Relaxed point defects in YMoN3 (C2/c)

Each is one defect in a periodic cell, named by the atoms that it adds and removes. Nearby atoms may have rearranged, and its site needn't be the most stable one. Unless it was free, the lattice is the bulk crystal's, which may come from another functional.

C in place of one N atom (CMo16N47Y16, charge +3), loosely relaxed in HSE06:
80
Lattice="-10.9265 0 -0.0175 -2.2058 9.3969 5.7953 2.2058 9.3969 -5.7953" pbc="T T T"
N -4.988 9.458 -5.444
N -7.848 8.385 -4.885
Y -3.602 11.209 -4.467
Mo -1.487 8.541 -4.4
Y 1.612 10.212 -4.26
Mo -6.145 8.531 -4.199
N -5.435 6.996 -3.829
N 0.229 8.386 -3.77
N -0.085 11.662 -3.776
N -2.703 9.297 -3.115
C -8.212 13.354 -3.099
N -0.506 14.241 -2.755
N -0.491 4.836 -2.722
N -6.104 9.315 -2.514
N -3.438 5.707 -2.115
N -3.198 11.812 -2.126
N -3.433 15.143 -2.071
N -8.966 10.422 -1.978
N -8.742 7.078 -1.945
Mo -8.005 14.825 -1.659
Y 0.474 2.894 -1.552
Mo -7.96 5.562 -1.602
Y -4.865 3.891 -1.521
Mo -1.752 5.57 -1.456
Y -4.767 7.534 -1.504
Mo -2.611 10.285 -1.519
Y 0.495 8.569 -1.441
Y 0.527 12.254 -1.408
Y -4.845 13.203 -1.443
Mo -1.712 14.991 -1.422
Mo -7.297 10.161 -1.276
N -6.392 2.258 -1.033
N -6.324 15.109 -0.986
N -6.245 5.771 -0.931
N -1.247 7.15 -0.901
N -0.919 10.457 -0.859
N -6.545 11.685 -0.883
N -1.109 16.535 -0.911
N -9.116 4.51 -0.421
N -9.178 14.099 -0.325
N -3.876 9.578 -0.216
N -1.651 4.636 0.17
N -1.61 14.042 0.186
N -7.318 9.27 0.408
N -4.542 3.699 0.822
N -4.542 13.053 0.835
N -4.1 7.023 0.854
N -10.182 8.332 0.904
N -9.804 11.717 0.867
N -4.311 16.395 0.855
Mo -9.087 13.239 1.309
Mo -8.733 4.635 1.379
Y -5.757 5.601 1.39
Y -1.074 6.694 1.403
Mo -3.725 8.653 1.397
Y -5.975 11.232 1.44
Y -6.012 14.898 1.373
Mo -2.836 3.822 1.471
Mo -8.512 8.274 1.505
Y -11.467 10.311 1.465
Mo -2.836 13.286 1.465
Y -0.564 15.967 1.47
N -8.011 6.462 1.688
N -10.27 3.187 1.763
N -7.367 3.681 1.844
N -2.206 11.762 2.027
N -7.384 13.017 1.961
N -2.042 8.583 2.081
N -10.256 14.179 2.524
N -4.976 9.318 2.695
N -8.388 9.019 3.19
N -10.998 6.855 3.558
N -11.133 10.492 3.837
N -5.348 11.805 3.801
Mo -4.759 10.27 4.318
Y -6.991 7.481 4.407
Y -12.533 8.611 4.399
Mo -9.424 10.173 4.433
N -3.032 10.47 4.992
N -6.019 9.516 5.595

C in place of one N atom (CMo16N47Y16, charge +2, atomic moments summing to 0.9 μB), loosely relaxed in HSE06:
80
Lattice="-10.9265 0 -0.0175 -2.2058 9.3969 5.7953 2.2058 9.3969 -5.7953" pbc="T T T"
N -4.978 9.454 -5.443
N -7.844 8.397 -4.892
Mo -1.489 8.542 -4.413
Y -3.632 11.228 -4.447
Y 1.599 10.213 -4.27
Mo -6.14 8.534 -4.206
N -5.442 6.992 -3.834
N 0.223 8.373 -3.78
N -0.112 11.648 -3.786
N -2.701 9.314 -3.134
C -8.256 13.285 -3.112
N -0.496 4.832 -2.7
N -0.515 14.219 -2.735
N -6.087 9.324 -2.528
N -3.446 5.708 -2.121
N -3.185 11.819 -2.11
N -3.427 15.16 -2.067
N -8.743 7.084 -1.967
N -8.964 10.411 -1.986
Mo -7.998 14.796 -1.69
Mo -7.984 5.559 -1.573
Y 0.525 2.919 -1.532
Y -4.883 3.901 -1.519
Y -4.795 7.524 -1.504
Mo -2.599 10.282 -1.526
Mo -1.765 5.569 -1.449
Y 0.506 8.558 -1.446
Y -10.376 12.241 -1.423
Y -4.827 13.213 -1.424
Mo -1.713 14.994 -1.414
Mo -7.284 10.175 -1.283
N -6.394 2.264 -1.016
N -6.324 15.091 -1
N -6.24 5.774 -0.933
N -1.253 7.153 -0.91
N -0.911 10.447 -0.864
N -6.534 11.702 -0.888
N -1.089 16.534 -0.911
N -9.137 4.552 -0.417
N -9.181 14.067 -0.329
N -3.86 9.57 -0.229
N -1.671 4.648 0.183
N -1.625 14.057 0.204
N -7.281 9.299 0.383
N -4.557 3.7 0.827
N -4.12 7.026 0.852
N -10.174 8.322 0.891
N -9.812 11.705 0.871
N -4.542 13.049 0.86
N -4.333 16.399 0.851
Mo -9.103 13.237 1.313
Y -5.785 5.602 1.378
Y -1.025 6.695 1.389
Mo -3.716 8.648 1.385
Y -5.99 11.231 1.437
Y -6.025 14.893 1.369
Mo -2.854 3.819 1.481
Mo -8.749 4.636 1.465
Mo -8.493 8.288 1.494
Y -11.46 10.298 1.461
Mo -2.835 13.284 1.487
Y -11.469 15.966 1.464
N -7.978 6.53 1.647
N -10.349 3.14 1.726
N -7.356 3.718 1.926
N -2.188 11.762 2.032
N -7.395 13.019 1.963
N -2.031 8.562 2.073
N -10.271 14.158 2.543
N -4.957 9.335 2.679
N -8.359 9.038 3.203
N -10.997 6.837 3.56
N -11.117 10.481 3.833
N -5.362 11.808 3.805
Mo -4.748 10.277 4.306
Y -7.009 7.483 4.397
Y -12.523 8.609 4.391
Mo -9.406 10.171 4.428
N -3.023 10.482 4.984
N -6.001 9.499 5.574

C in place of one N atom (CMo16N47Y16, charge +1), loosely relaxed in HSE06:
80
Lattice="-10.9265 0 -0.0175 -2.2058 9.3969 5.7953 2.2058 9.3969 -5.7953" pbc="T T T"
N -4.885 9.317 -5.571
N -7.785 8.299 -5
Mo -1.438 8.51 -4.474
Y 1.68 10.163 -4.462
Y -3.768 11.253 -4.376
Mo -6.114 8.547 -4.291
N 0.28 8.308 -3.861
N 0.067 11.703 -3.831
N -5.476 7.028 -3.748
N -2.61 9.441 -3.241
N -0.693 4.598 -2.57
N -6.095 9.467 -2.65
N -0.64 14.005 -2.516
C -7.75 13.227 -2.417
N -8.975 10.299 -2.117
N -8.737 7.049 -2.02
N -3.333 11.8 -1.986
N -3.54 15.15 -1.999
N -3.535 5.747 -1.947
N -7.099 12.199 -1.696
Mo -2.592 10.28 -1.58
Y -10.31 2.799 -1.509
Y 0.504 8.554 -1.534
Mo -7.333 10.39 -1.518
Y -4.986 13.366 -1.486
Y -4.951 3.89 -1.404
Mo -8.147 5.534 -1.414
Y -4.994 7.539 -1.437
Y -10.361 12.259 -1.446
Mo -1.828 5.533 -1.331
Mo -8.073 14.875 -1.334
Mo -1.832 14.938 -1.318
N -1.128 7.09 -0.98
N -6.62 2.414 -0.89
N -6.414 5.738 -0.851
N -0.88 10.481 -0.935
N -1.095 16.461 -0.946
N -6.37 15.225 -0.751
N -3.78 9.36 -0.358
N -9.381 4.822 -0.057
N -9.382 14.34 0.004
N -7.14 9.718 0.244
N -1.689 4.782 0.375
N -1.753 14.122 0.358
N -9.664 2.165 0.782
N -9.988 8.429 0.783
N -9.795 11.721 0.826
N -4.673 12.991 0.826
N -4.561 3.639 0.893
N -4.359 7.013 0.9
N -4.337 16.37 0.932
Y -0.522 6.679 1.282
Mo -3.669 8.552 1.306
Mo -9.116 3.693 1.424
Y -0.532 10.249 1.391
Y -11.37 15.893 1.411
Y -6.01 5.536 1.458
Mo -8.291 8.676 1.451
Mo -9.227 13.238 1.49
Mo -2.961 13.2 1.54
Y -6.021 14.935 1.513
Mo -2.872 3.834 1.58
Y -6.031 11.306 1.634
N -7.376 3.629 1.925
N -7.592 7.149 1.899
N -1.942 8.367 1.933
N -2.24 11.68 1.946
N -7.485 13.074 2.06
N -4.857 9.425 2.568
N -10.476 13.905 2.81
N -8.223 9.49 3.131
N -10.922 6.791 3.511
N -11.133 10.382 3.719
N -5.466 11.781 3.857
Mo -4.749 10.231 4.235
Y -7.172 7.57 4.331
Y -12.511 8.479 4.251
Mo -9.436 10.261 4.407
N -3.026 10.406 4.843
N -5.944 9.339 5.444

C in place of one N atom (CMo16N47Y16, atomic moments summing to 0.6 μB), loosely relaxed in HSE06:
80
Lattice="-10.9265 0 -0.0175 -2.2058 9.3969 5.7953 2.2058 9.3969 -5.7953" pbc="T T T"
N -4.906 9.354 -5.55
N -7.81 8.343 -4.961
Mo -1.448 8.539 -4.485
Y -9.24 10.218 -4.4
Y -3.812 11.269 -4.358
Mo -6.116 8.539 -4.285
N -5.485 6.997 -3.794
N 0.258 8.342 -3.831
N 0.024 11.701 -3.831
N -2.622 9.446 -3.252
C -8.184 13.782 -2.985
N -0.628 4.652 -2.554
N -6.015 9.428 -2.641
N -0.622 14.047 -2.543
N -8.912 10.42 -2.058
N -3.498 5.759 -1.987
N -8.701 7.1 -2.025
N -3.269 11.806 -2.002
N -3.506 15.152 -2.001
Mo -2.552 10.278 -1.585
Y -10.328 2.811 -1.501
Mo -8.083 5.56 -1.51
Y 0.558 8.604 -1.498
Y -10.236 12.282 -1.481
Y -4.924 3.888 -1.432
Y -4.953 7.525 -1.447
Mo -7.222 10.251 -1.382
Y -4.95 13.28 -1.447
Mo -8.095 14.952 -1.447
Mo -1.796 5.566 -1.327
Mo -1.805 14.958 -1.327
N -6.592 2.405 -0.909
N -6.374 5.739 -0.87
N -1.097 7.111 -0.937
N -0.85 10.486 -0.936
N -6.609 11.806 -0.893
N -6.362 15.142 -0.857
N -1.095 16.492 -0.928
N -3.745 9.368 -0.361
N -9.314 4.758 -0.237
N -9.342 14.214 -0.158
N -7.117 9.356 0.257
N -1.708 4.769 0.356
N -1.729 14.151 0.352
N -9.721 2.205 0.791
N -10.037 8.373 0.829
N -4.586 3.647 0.896
N -4.373 7.013 0.898
N -9.773 11.69 0.859
N -4.607 13.041 0.891
N -4.358 16.4 0.904
Mo -9.139 3.755 1.33
Mo -3.676 8.552 1.306
Y -0.552 6.639 1.39
Y -0.536 10.242 1.399
Y -6.063 11.285 1.449
Mo -9.182 13.235 1.41
Y -11.421 15.955 1.418
Y -6.02 5.517 1.465
Mo -8.336 8.536 1.506
Y -6.018 14.917 1.47
Mo -2.888 3.84 1.576
Mo -2.909 13.237 1.565
N -7.442 3.64 2.003
N -7.705 6.99 1.986
N -1.967 8.366 1.966
N -2.204 11.701 1.975
N -7.464 13.072 2.034
N -4.859 9.448 2.538
N -10.416 14.012 2.68
N -8.222 9.424 3.149
N -10.938 7.041 3.678
N -11.125 10.421 3.726
N -5.467 11.806 3.8
Mo -4.771 10.267 4.209
Y -7.153 7.518 4.346
Y -1.641 8.574 4.309
Mo -9.429 10.254 4.404
N -3.064 10.448 4.866
N -5.954 9.365 5.436

C in place of one N atom (CMo16N47Y16, charge -1), loosely relaxed in HSE06:
80
Lattice="-10.9265 0 -0.0175 -2.2058 9.3969 5.7953 2.2058 9.3969 -5.7953" pbc="T T T"
N -4.922 9.381 -5.524
N -7.819 8.349 -4.95
Mo -1.452 8.542 -4.478
Y -9.239 10.226 -4.394
Y -3.825 11.285 -4.355
Mo -6.125 8.535 -4.276
N -5.486 6.991 -3.802
N 0.252 8.349 -3.82
N 0.019 11.699 -3.824
N -2.631 9.45 -3.253
N -0.628 4.655 -2.563
N -6.02 9.403 -2.621
N -0.64 14.046 -2.55
N -3.505 5.757 -2.001
N -8.704 7.11 -2.034
N -8.911 10.426 -2.047
N -3.278 11.808 -1.986
N -3.5 15.157 -2.002
Mo -2.56 10.281 -1.582
Y -10.337 2.825 -1.484
Mo -8.09 5.561 -1.518
Y 0.557 8.596 -1.484
Y -10.246 12.278 -1.48
Y -4.992 13.3 -1.485
Mo -8.074 14.974 -1.499
Y -4.924 3.888 -1.446
Y -4.945 7.512 -1.444
Mo -7.222 10.233 -1.365
Mo -1.801 5.57 -1.333
Mo -1.806 14.955 -1.324
N -6.588 2.402 -0.921
N -6.375 5.736 -0.876
N -1.102 7.108 -0.938
N -0.856 10.484 -0.932
N -6.581 11.769 -0.876
N -1.096 16.492 -0.923
N -6.337 15.141 -0.848
N -3.742 9.365 -0.354
N -9.315 4.775 -0.263
N -9.312 14.168 -0.208
N -1.725 4.747 0.335
N -7.118 9.354 0.281
N -1.721 14.145 0.355
N -9.763 2.252 0.824
N -10.027 8.369 0.834
N -4.587 3.64 0.883
N -4.37 6.996 0.891
N -9.793 11.685 0.861
N -4.601 13.039 0.887
N -4.355 16.399 0.92
Mo -3.668 8.533 1.309
Mo -9.15 3.8 1.356
Y -11.399 6.556 1.425
Y -0.544 10.223 1.404
Y -6.04 11.279 1.447
Mo -9.18 13.234 1.383
Y -6.022 14.909 1.444
Y -11.432 15.961 1.422
Y -6.025 5.51 1.458
Mo -8.337 8.532 1.523
Mo -2.893 3.835 1.569
Mo -2.907 13.229 1.562
N -7.422 3.653 2
N -7.699 6.986 1.992
N -1.969 8.34 1.962
N -2.206 11.691 1.978
N -7.463 13.059 2.02
N -4.848 9.436 2.547
C -10.371 4.528 2.722
N -10.403 14.037 2.652
N -8.233 9.408 3.174
N -10.912 7.108 3.7
N -11.134 10.434 3.734
N -5.469 11.799 3.796
Mo -4.769 10.261 4.214
Y -12.557 8.556 4.282
Y -7.16 7.504 4.359
Mo -9.441 10.253 4.414
N -3.068 10.452 4.876
N -5.956 9.362 5.44
